Relaxed crystal structures

SrCaPt (Pnma), relaxed in r2SCAN:
{"group": "Pnma", "cell": {"a": 7.998, "b": 4.595, "c": 9.262}, "sites": [["Sr", "4c", 0.026, 0.25, 0.1714], ["Pt", "4c", 0.2715, 0.25, 0.8788], ["Ca", "4c", 0.1433, 0.25, 0.5657]]}

BaCaPt (Pnma), relaxed in r2SCAN:
{"group": "Pnma", "cell": {"a": 8.274, "b": 4.732, "c": 9.415}, "sites": [["Ba", "4c", 0.0297, 0.25, 0.1736], ["Pt", "4c", 0.2803, 0.25, 0.8822], ["Ca", "4c", 0.1394, 0.25, 0.5643]]}

BaSrPt (Pnma), relaxed in r2SCAN:
{"group": "Pnma", "cell": {"a": 8.409, "b": 4.896, "c": 9.746}, "sites": [["Ba", "4c", 0.0242, 0.25, 0.1689], ["Pt", "4c", 0.2655, 0.25, 0.8867], ["Sr", "4c", 0.1433, 0.25, 0.5698]]}

BaCaPt (Pnma), relaxed in LDA:
{"group": "Pnma", "cell": {"a": 8.011, "b": 4.594, "c": 9.137}, "sites": [["Ba", "4c", 0.0289, 0.25, 0.1731], ["Pt", "4c", 0.2773, 0.25, 0.8807], ["Ca", "4c", 0.1403, 0.25, 0.5653]]}

BaMgPt (Pnma), relaxed in LDA:
{"group": "Pnma", "cell": {"a": 7.638, "b": 4.435, "c": 8.656}, "sites": [["Ba", "4c", 0.0298, 0.25, 0.1768], ["Pt", "4c", 0.2837, 0.25, 0.8834], ["Mg", "4c", 0.1325, 0.25, 0.5594]]}

Sr2Pt (Pnma), relaxed in r2SCAN:
{"group": "Pnma", "cell": {"a": 8.137, "b": 4.774, "c": 9.639}, "sites": [["Sr", "4c", 0.0196, 0.25, 0.1642], ["Pt", "4c", 0.2551, 0.25, 0.8853], ["Sr", "4c", 0.1453, 0.25, 0.5717]]}

Ba2Pt (Pnma), no spin, relaxed in r2SCAN:
{"group": "Pnma", "cell": {"a": 15.401, "b": 4.619, "c": 7.546}, "sites": [["Pt", "4c", 0.1304, 0.25, 1.016], ["Ba", "4c", 0.7849, 0.25, 0.2068], ["Ba", "4c", 0.9631, 0.25, 0.7763]]}

Ba2Pt (Pnma), relaxed in LDA:
{"group": "Pnma", "cell": {"a": 14.967, "b": 4.476, "c": 7.179}, "sites": [["Pt", "4c", 0.1298, 0.25, 0.0065], ["Ba", "4c", 0.7898, 0.25, 0.2268], ["Ba", "4c", 0.959, 0.25, 0.7735]]}

BaCaPt (Pnma), no spin, relaxed in r2SCAN:
{"group": "Pnma", "cell": {"a": 10.668, "b": 4.826, "c": 7.924}, "sites": [["Pt", "4c", 0.8397, 0.25, 0.1314], ["Ca", "4c", 0.1157, 0.25, 0.0963], ["Ba", "4c", 0.619, 0.25, 0.8701]]}

Sr2Pt (Pnma), no spin, relaxed in r2SCAN:
{"group": "Pnma", "cell": {"a": 11.578, "b": 4.694, "c": 7.823}, "sites": [["Pt", "4c", 0.8396, 0.25, 0.1339], ["Sr", "4c", 0.1104, 0.25, 0.1159], ["Sr", "4c", 0.6357, 0.25, 0.8769]]}

Sr2Pt (Pnma), relaxed in LDA:
{"group": "Pnma", "cell": {"a": 11.16, "b": 4.581, "c": 7.6}, "sites": [["Pt", "4c", 0.8397, 0.25, 0.1381], ["Sr", "4c", 0.1124, 0.25, 0.1133], ["Sr", "4c", 0.6317, 0.25, 0.8813]]}

Ba2Pt (Pnma), no spin, relaxed in r2SCAN:
{"group": "Pnma", "cell": {"a": 12.602, "b": 4.786, "c": 8.164}, "sites": [["Pt", "4c", 0.8442, 0.25, 0.1151], ["Ba", "4c", 0.1057, 0.25, 0.1293], ["Ba", "4c", 0.6448, 0.25, 0.8651]]}

BaSrPt (Pnma), no spin, relaxed in r2SCAN:
{"group": "Pnma", "cell": {"a": 12.113, "b": 4.734, "c": 7.967}, "sites": [["Pt", "4c", 0.8395, 0.25, 0.1289], ["Ba", "4c", 0.1085, 0.25, 0.127], ["Sr", "4c", 0.6404, 0.25, 0.8735]]}

BaSrPt (Pnma), no spin, relaxed in r2SCAN:
{"group": "Pnma", "cell": {"a": 11.87, "b": 4.784, "c": 8.061}, "sites": [["Pt", "4c", 0.8416, 0.25, 0.1272], ["Sr", "4c", 0.1085, 0.25, 0.1127], ["Ba", "4c", 0.6366, 0.25, 0.8717]]}

Y2Pt (Pnma), relaxed in LDA:
{"group": "Pnma", "cell": {"a": 6.987, "b": 4.684, "c": 8.623}, "sites": [["Y", "4c", 0.0091, 0.25, 0.1697], ["Pt", "4c", 0.2412, 0.25, 0.9076], ["Y", "4c", 0.1456, 0.25, 0.5816]]}

BaSrPt (Pnma), relaxed in r2SCAN:
{"group": "Pnma", "cell": {"a": 11.871, "b": 4.784, "c": 8.061}, "sites": [["Pt", "4c", 0.8416, 0.25, 0.1271], ["Sr", "4c", 0.1085, 0.25, 0.1127], ["Ba", "4c", 0.6366, 0.25, 0.8717]]}
